Relaxed structures from a DFT study of Hf on Si's site paired with one Si vacancy in HfSi2 (Cmcm)

They can include metastable forms and reference structures, such as a clean host or a free molecule. Learned potentials proposed many of the starting structures, and made any amorphous part.

A periodic cell (Hf37Si70), relaxed in r2SCAN:
107
Lattice="10.9682 0 0 -5.4841 7.2948 10.9243 5.4841 -7.2948 10.9243" pbc="T T T"
Si 1.829 -0.727 2.735
Si 5.482 -0.742 2.725
Si 9.142 -0.735 2.733
Hf -0.072 1.509 2.747
Hf 3.735 1.507 2.734
Hf 7.31 1.56 2.733
Hf 10.975 -1.539 4.543
Si 1.845 0.892 4.534
Hf 3.658 -1.541 4.553
Hf 7.306 -1.547 4.553
Si 5.504 0.773 4.566
Si 9.109 0.781 4.585
Si 1.831 -0.746 6.345
Si 3.654 -3.659 6.356
Si 7.31 -3.663 6.354
Si 10.974 -3.657 6.355
Si 9.144 -0.795 6.367
Si 5.489 -0.742 6.385
Hf -0.011 1.531 6.394
Hf 3.701 1.509 6.434
Hf 7.283 1.52 6.418
Si -1.846 3.637 6.392
Si 1.834 3.619 6.419
Si 5.493 3.639 6.403
Hf 3.632 -1.54 8.143
Hf 7.338 -1.549 8.15
Si 5.475 -3.626 8.162
Si 9.15 -3.641 8.158
Si 12.805 -3.645 8.157
Hf 10.991 -1.538 8.174
Si 1.825 0.773 8.19
Si 9.149 0.781 8.182
Si -0.007 3.643 8.228
Si 3.676 3.636 8.228
Si 7.301 3.629 8.231
Si 5.487 0.462 8.412
Hf 5.472 -5.753 9.987
Hf 9.15 -5.754 9.983
Hf 12.8 -5.747 10.001
Si 3.668 -3.602 9.994
Si 7.282 -3.63 9.965
Si 10.987 -3.648 9.989
Si 1.875 -0.758 10.011
Si 9.157 -0.751 9.975
Hf 0 1.525 10.029
Hf 3.637 1.537 10.026
Hf 7.339 1.52 10.037
Si -1.835 3.628 10.037
Si 1.831 3.627 10.032
Si 5.489 3.628 10.035
Si -0.001 6.516 10.016
Si 3.657 6.513 10.019
Si -3.659 6.569 10.04
Si 5.425 -3.607 11.741
Si 9.201 -3.632 11.725
Hf 7.289 -1.45 11.661
Si 5.462 0.536 11.715
Si 10.986 -6.516 11.808
Si 14.611 -6.511 11.816
Si 12.805 -3.626 11.816
Hf 10.99 -1.523 11.815
Si 1.825 0.775 11.843
Si -0.003 3.648 11.839
Si 3.665 3.646 11.841
Si 7.303 3.64 11.841
Hf 1.83 5.748 11.836
Hf -1.836 5.757 11.842
Hf 5.491 5.769 11.84
Si 7.31 -6.402 11.87
Hf 3.621 -1.517 11.863
Si 9.147 0.716 11.877
Hf 7.331 -3.508 13.608
Si 9.032 -0.948 13.64
Si 5.547 -0.84 13.648
Hf 3.677 1.525 13.637
Hf 7.282 1.515 13.633
Si 3.657 -3.621 13.655
Si 10.96 -3.625 13.651
Si 1.821 -0.779 13.66
Hf 0.003 1.54 13.659
Si -1.835 3.633 13.655
Si 1.832 3.631 13.653
Si 5.483 3.639 13.651
Si 9.129 0.709 15.43
Si 5.446 -3.645 15.546
Si 12.792 -3.643 15.507
Hf 3.64 -1.532 15.489
Hf 10.974 -1.537 15.487
Si 5.477 0.726 15.469
Si 1.833 0.774 15.472
Si -0.003 3.646 15.464
Si 3.657 3.645 15.458
Si 7.311 3.637 15.459
Si 9.182 -3.667 15.562
Hf 7.289 -1.478 15.64
Si 1.823 -0.773 17.3
Si 5.44 -0.767 17.346
Si 9.175 -0.765 17.331
Hf -0.005 1.526 17.276
Hf 3.657 1.536 17.283
Hf 7.313 1.515 17.278
Hf 3.635 -1.551 19.142
Hf 7.313 -1.554 19.134
Hf 10.981 -1.537 19.139
Si 1.823 0.779 19.11
Si 5.482 0.782 19.125
Si 9.146 0.783 19.12

A periodic cell (Hf37Si70), relaxed in r2SCAN:
107
Lattice="10.9682 0 0 -5.4841 7.2948 10.9243 5.4841 -7.2948 10.9243" pbc="T T T"
Hf 7.399 1.515 2.627
Si 1.806 -0.811 2.712
Si 5.507 -0.81 2.748
Si 9.141 -0.786 2.73
Hf -0.086 1.515 2.832
Hf 4.921 1.358 4.091
Si 2.111 0.871 4.349
Hf 7.309 -1.53 4.546
Hf 3.623 -1.595 4.559
Hf 10.978 -1.538 4.557
Si 9.101 0.751 4.565
Si 5.427 -0.475 6.195
Si 1.834 -0.686 6.348
Hf 0.038 1.539 6.332
Si 3.668 -3.645 6.371
Si 7.3 -3.628 6.359
Si 10.975 -3.642 6.356
Si 9.127 -0.777 6.372
Hf 7.299 1.546 6.377
Si -1.834 3.641 6.378
Si 5.465 3.646 6.388
Si 1.807 3.673 6.412
Hf 3.545 1.566 6.55
Si 5.487 -3.634 8.186
Si 9.136 -3.591 8.152
Si 12.813 -3.637 8.192
Hf 3.657 -1.521 8.168
Hf 7.277 -1.497 8.152
Hf 10.973 -1.519 8.172
Si 1.784 0.752 8.237
Si 5.476 0.758 8.208
Si 9.139 0.805 8.17
Si -0.016 3.658 8.192
Si 3.662 3.704 8.232
Si 7.311 3.661 8.198
Hf 9.252 -5.729 9.834
Hf 5.499 -5.748 10.007
Si 3.663 -3.653 10.006
Si 7.332 -3.649 9.996
Si 10.99 -3.622 9.972
Si 1.826 -0.802 10.027
Si 5.479 -0.78 10.013
Si 9.13 -0.762 9.985
Hf -0.01 1.54 10.017
Hf 3.65 1.549 10.029
Hf 7.305 1.536 10.013
Si -1.839 3.65 10.013
Si 1.822 3.653 10.028
Si 5.497 3.667 10.025
Si 3.67 6.518 10.012
Si -0.004 6.608 10.035
Hf 12.76 -5.756 10.052
Si 14.665 -6.544 11.819
Si 9.14 -3.617 11.791
Si 12.819 -3.635 11.828
Hf 10.95 -1.563 11.843
Hf 3.66 -1.533 11.834
Hf 7.308 -1.523 11.813
Si 1.825 0.767 11.834
Si 5.484 0.779 11.832
Si 9.136 0.774 11.829
Si 0.005 3.639 11.831
Si 3.661 3.664 11.839
Si 7.311 3.654 11.846
Hf -1.793 5.699 11.825
Hf 1.819 5.757 11.827
Hf 5.488 5.765 11.838
Si 5.522 -3.687 11.856
Si 10.688 -6.424 12.033
Hf 7.879 -5.938 12.295
Si 7.306 -3.66 13.648
Si 10.975 -3.66 13.66
Si 3.657 -3.646 13.654
Si 1.827 -0.771 13.655
Si 5.486 -0.771 13.654
Si 9.141 -0.76 13.654
Hf 0.003 1.526 13.652
Hf 3.657 1.54 13.654
Hf 7.31 1.526 13.656
Si -1.827 3.616 13.654
Si 1.829 3.644 13.653
Si 5.484 3.644 13.655
Si 12.759 -3.687 15.451
Si 5.462 -3.635 15.48
Si 9.142 -3.617 15.517
Hf 7.332 -1.563 15.465
Hf 3.654 -1.533 15.474
Hf 10.974 -1.523 15.495
Si 1.83 0.779 15.476
Si 5.488 0.767 15.474
Si 9.145 0.774 15.479
Si 7.309 3.639 15.477
Si 0.002 3.655 15.462
Si 3.652 3.664 15.469
Si 1.834 -0.78 17.295
Si 5.487 -0.801 17.281
Si 9.151 -0.762 17.323
Hf 0.008 1.536 17.295
Hf 3.664 1.549 17.279
Hf 7.324 1.541 17.291
Hf 3.656 -1.521 19.14
Hf 7.309 -1.519 19.136
Si 1.837 0.758 19.1
Si 5.529 0.752 19.071
Si 9.142 0.805 19.138
Hf 11.005 -1.497 19.156
Si 1.886 -0.475 21.113

A periodic cell (Hf37Si70), relaxed in r2SCAN:
107
Lattice="10.9682 0 0 -5.4841 7.2948 10.9243 5.4841 -7.2948 10.9243" pbc="T T T"
Si 1.789 -0.468 2.555
Si 5.485 -0.78 2.721
Si 9.132 -0.692 2.69
Hf 3.682 1.525 2.745
Hf 7.337 1.537 2.719
Hf -0.116 1.56 2.913
Hf 3.626 -1.515 4.51
Hf 7.31 -1.548 4.535
Hf 10.97 -1.515 4.512
Si 9.088 0.746 4.6
Si 1.825 0.76 4.57
Si 5.492 0.754 4.556
Si 10.974 -3.643 6.326
Si 7.227 -3.674 6.438
Si 3.731 -3.636 6.402
Si 5.471 -0.854 6.372
Si 1.82 -0.783 6.361
Si 9.132 -0.822 6.374
Hf -0.016 1.542 6.386
Hf 3.657 1.527 6.377
Hf 7.292 1.53 6.388
Si 1.827 3.637 6.381
Si 5.475 3.641 6.381
Si -1.843 3.654 6.393
Si 9.194 -3.643 8.137
Si 12.787 -3.636 8.136
Hf 7.322 -1.562 8.203
Hf 3.611 -1.514 8.189
Hf 10.975 -1.531 8.183
Si 5.475 0.721 8.196
Si 9.124 0.744 8.19
Si 1.826 0.763 8.193
Si 3.655 3.642 8.198
Si 7.315 3.643 8.194
Si -0.005 3.658 8.195
Hf 5.34 -4.262 8.759
Hf 9.29 -5.784 9.894
Hf 12.855 -5.742 9.996
Si 7.565 -3.566 9.999
Si 10.988 -3.642 10.014
Si 5.469 -0.859 10.011
Si 1.811 -0.753 10.031
Si 9.137 -0.772 10.02
Hf -0.014 1.545 10.008
Hf 3.657 1.524 10.017
Hf 7.303 1.524 10.01
Si -1.834 3.648 10.012
Si 1.828 3.632 10.011
Si 5.491 3.631 10.007
Si 0.031 6.511 9.993
Si 3.692 6.541 10.002
Si -3.648 6.597 10.03
Si 3.364 -3.455 10.125
Hf 6.885 -5.798 11.451
Si 14.902 -6.414 11.705
Si 11.003 -6.547 11.816
Si 9.139 -3.708 11.838
Si 5.361 -3.616 11.761
Hf 10.953 -1.533 11.843
Si 1.808 0.802 11.836
Si 5.485 0.752 11.823
Si 9.132 0.783 11.831
Si -0.006 3.672 11.825
Si 3.665 3.654 11.825
Si 7.31 3.667 11.819
Hf 1.837 5.748 11.814
Hf 5.478 5.742 11.823
Hf -1.825 5.783 11.808
Si 12.732 -3.629 11.886
Hf 3.623 -1.488 11.892
Hf 7.316 -1.54 11.865
Si 7.277 -3.691 13.648
Si 9.133 -0.777 13.648
Hf -0.01 1.55 13.644
Hf 3.662 1.546 13.649
Hf 7.301 1.546 13.638
Si -1.842 3.67 13.633
Si 1.828 3.65 13.638
Si 10.948 -3.665 13.7
Si 3.628 -3.618 13.697
Si 1.804 -0.754 13.659
Si 5.481 -0.755 13.677
Si 5.485 3.663 13.652
Si 9.108 0.765 15.44
Si 9.125 -3.658 15.473
Si 5.468 -3.609 15.506
Si 12.78 -3.643 15.492
Hf 3.638 -1.514 15.498
Hf 7.314 -1.539 15.474
Hf 10.965 -1.532 15.482
Si 1.853 0.776 15.452
Si 5.487 0.798 15.489
Si -0.008 3.662 15.45
Si 3.634 3.651 15.49
Si 7.331 3.663 15.469
Hf 0.004 1.48 17.176
Si 5.498 -0.793 17.286
Si 1.815 -0.675 17.336
Si 9.142 -0.726 17.305
Hf 3.656 1.529 17.305
Hf 7.326 1.539 17.27
Hf 7.322 -1.56 19.115
Hf 10.985 -1.574 19.098
Hf 3.652 -1.533 19.118
Si 5.554 0.748 19.081
Si 9.269 0.795 19.14
Si 1.654 0.895 19.246

A periodic cell (Hf37Si70), relaxed in r2SCAN:
107
Lattice="10.9682 0 0 -5.4841 7.2948 10.9243 5.4841 -7.2948 10.9243" pbc="T T T"
Si 5.501 -0.774 2.759
Si 9.123 -0.774 2.759
Si 1.828 -0.388 2.821
Hf 7.312 1.538 2.759
Hf -0.161 1.528 2.892
Hf 3.816 1.527 2.892
Hf 3.659 -1.511 4.561
Hf 7.312 -1.548 4.584
Hf 10.965 -1.511 4.561
Si 5.511 0.733 4.632
Si 9.113 0.733 4.632
Si 1.828 -0.452 6.19
Si 7.312 -3.651 6.37
Si 3.634 -3.616 6.357
Si 10.99 -3.616 6.357
Si 5.494 -0.795 6.423
Si 9.13 -0.795 6.423
Hf -0.036 1.546 6.445
Hf 3.691 1.546 6.445
Hf 7.312 1.553 6.439
Si 1.828 3.614 6.402
Si -1.837 3.662 6.42
Si 5.493 3.662 6.42
Si 5.456 -3.621 8.177
Si 9.168 -3.621 8.177
Si 12.796 -3.627 8.177
Hf 7.312 -1.551 8.229
Hf 3.618 -1.509 8.185
Hf 11.006 -1.509 8.185
Si 1.828 0.753 8.209
Si 5.488 0.785 8.233
Si 9.135 0.785 8.233
Si -0.008 3.671 8.217
Si 3.664 3.671 8.217
Si 7.312 3.681 8.228
Hf 5.351 -5.765 9.865
Hf 9.272 -5.765 9.865
Hf 12.796 -5.756 10.017
Si 7.312 -3.696 9.953
Si 3.634 -3.635 9.999
Si 10.989 -3.635 9.999
Si 5.474 -0.78 10.03
Si 9.15 -0.78 10.03
Si 1.828 -0.745 10.05
Hf -0.001 1.563 10.035
Hf 3.656 1.563 10.035
Hf 7.312 1.557 10.047
Si 1.828 3.659 10.041
Si -0.004 6.521 10.02
Si 3.659 6.521 10.02
Si -1.839 3.687 10.052
Si 5.494 3.687 10.052
Si 10.957 -6.538 11.848
Si 14.634 -6.538 11.848
Hf 7.312 -1.606 11.844
Si 5.489 0.771 11.848
Si 9.134 0.771 11.848
Hf 1.828 5.765 11.846
Hf 7.312 -5.74 11.875
Si 5.414 -3.694 11.858
Si 9.209 -3.694 11.858
Si 12.796 -3.644 11.854
Hf 3.654 -1.547 11.85
Hf 10.969 -1.547 11.85
Si 1.828 0.8 11.856
Si -0.021 3.69 11.853
Si 3.676 3.69 11.853
Si 7.312 3.697 11.857
Hf -1.861 5.824 11.878
Hf 5.516 5.824 11.878
Si 3.633 -3.645 13.688
Si 10.99 -3.645 13.688
Si 5.491 -0.777 13.66
Si 9.133 -0.777 13.66
Si 1.828 -0.75 13.665
Hf 7.312 1.546 13.66
Hf -0.011 1.559 13.661
Hf 3.666 1.559 13.661
Si -1.848 3.68 13.666
Si 1.828 3.655 13.669
Si 5.504 3.68 13.666
Si 7.312 -3.715 13.763
Si 5.486 -3.666 15.533
Si 9.137 -3.666 15.533
Si 12.796 -3.635 15.517
Hf 7.312 -1.555 15.481
Hf 3.653 -1.532 15.488
Hf 10.971 -1.532 15.488
Si 1.828 0.797 15.475
Si 5.489 0.773 15.472
Si 9.135 0.773 15.472
Si -0.013 3.675 15.481
Si 3.669 3.675 15.481
Si 7.312 3.687 15.473
Si 1.828 -0.763 17.287
Si 5.49 -0.797 17.292
Si 9.133 -0.797 17.292
Hf 7.312 1.55 17.264
Hf -0.014 1.553 17.282
Hf 3.669 1.553 17.282
Hf 3.639 -1.504 19.139
Hf 7.312 -1.542 19.128
Hf 10.985 -1.504 19.139
Si 1.828 0.78 19.077
Si 5.539 0.758 19.074
Si 9.084 0.758 19.074
Si 1.828 -0.504 21.042

A periodic cell (Hf37Si70), relaxed in r2SCAN:
107
Lattice="10.9682 0 0 -5.4841 7.2948 10.9243 5.4841 -7.2948 10.9243" pbc="T T T"
Hf 1.828 0.001 1.82
Si 5.47 -0.75 2.736
Si 9.153 -0.75 2.736
Hf 7.312 1.553 2.725
Hf -0.163 1.656 2.822
Hf 3.818 1.656 2.822
Si 1.828 0.622 4.408
Hf 3.647 -1.515 4.528
Hf 10.976 -1.515 4.528
Hf 7.312 -1.548 4.551
Si 5.523 0.752 4.585
Si 9.101 0.753 4.585
Si 1.828 -0.747 6.346
Hf 0.015 1.54 6.342
Hf 3.641 1.54 6.342
Si 7.312 -3.656 6.37
Si 3.655 -3.639 6.357
Si 10.969 -3.639 6.357
Si 5.476 -0.815 6.368
Si 9.147 -0.814 6.368
Hf 7.312 1.539 6.391
Si -1.829 3.65 6.384
Si 1.828 3.653 6.373
Si 5.485 3.65 6.384
Si 5.485 -3.655 8.207
Si 9.139 -3.655 8.207
Si 12.796 -3.638 8.194
Hf 7.312 -1.552 8.196
Hf 3.647 -1.544 8.189
Hf 10.976 -1.544 8.189
Si 1.828 0.765 8.178
Si 5.475 0.755 8.175
Si 9.149 0.756 8.176
Si 0.001 3.646 8.179
Si 3.655 3.646 8.179
Si 7.312 3.643 8.19
Hf 5.492 -5.779 10.036
Hf 9.132 -5.779 10.036
Hf 12.796 -5.746 10.013
Si 3.667 -3.653 10.016
Si 7.312 -3.683 10.042
Si 10.957 -3.653 10.016
Si 1.828 -0.779 10.005
Si 5.485 -0.78 10.011
Si 9.139 -0.779 10.011
Hf 0.004 1.518 9.995
Hf 3.652 1.518 9.995
Hf 7.312 1.502 9.994
Si -1.842 3.602 9.991
Si 1.828 3.634 10.002
Si 5.497 3.602 9.991
Si 0.039 6.543 9.979
Si 3.617 6.543 9.979
Si -3.656 6.674 10.156
Hf -1.667 5.64 11.742
Hf 5.323 5.64 11.742
Si 10.954 -6.544 11.828
Si 14.637 -6.544 11.828
Si 5.487 -3.65 11.849
Si 9.136 -3.65 11.849
Si 12.796 -3.623 11.83
Hf 3.653 -1.524 11.829
Hf 7.312 -1.539 11.839
Hf 10.971 -1.524 11.829
Si 1.828 0.767 11.828
Si 5.485 0.778 11.831
Si 9.138 0.778 11.831
Si 0.04 3.601 11.823
Si 3.615 3.601 11.823
Si 7.312 3.666 11.832
Hf 1.828 5.743 11.839
Hf 7.312 1.539 13.649
Si -1.832 3.651 13.639
Si 5.487 3.651 13.639
Si 7.312 -3.666 13.656
Si 3.615 -3.6 13.665
Si 11.009 -3.6 13.665
Si 1.828 -0.766 13.66
Si 5.485 -0.777 13.657
Si 9.138 -0.777 13.657
Hf 0.003 1.525 13.659
Hf 3.652 1.525 13.659
Si 1.828 3.624 13.658
Si 7.312 3.684 15.446
Si 5.497 -3.601 15.497
Si 9.127 -3.601 15.497
Si 12.796 -3.633 15.486
Hf 3.652 -1.517 15.493
Hf 7.312 -1.501 15.494
Hf 10.972 -1.517 15.493
Si 1.828 0.78 15.483
Si 5.485 0.78 15.477
Si 9.139 0.78 15.477
Si -0.012 3.654 15.472
Si 3.667 3.654 15.472
Si 1.828 -0.764 17.31
Si 5.475 -0.755 17.312
Si 9.149 -0.755 17.312
Hf 0.008 1.545 17.299
Hf 3.647 1.545 17.299
Hf 7.312 1.553 17.292
Hf 3.641 -1.539 19.146
Hf 7.312 -1.538 19.097
Hf 10.983 -1.539 19.146
Si 1.828 0.748 19.142
Si 5.476 0.815 19.12
Si 9.147 0.815 19.12
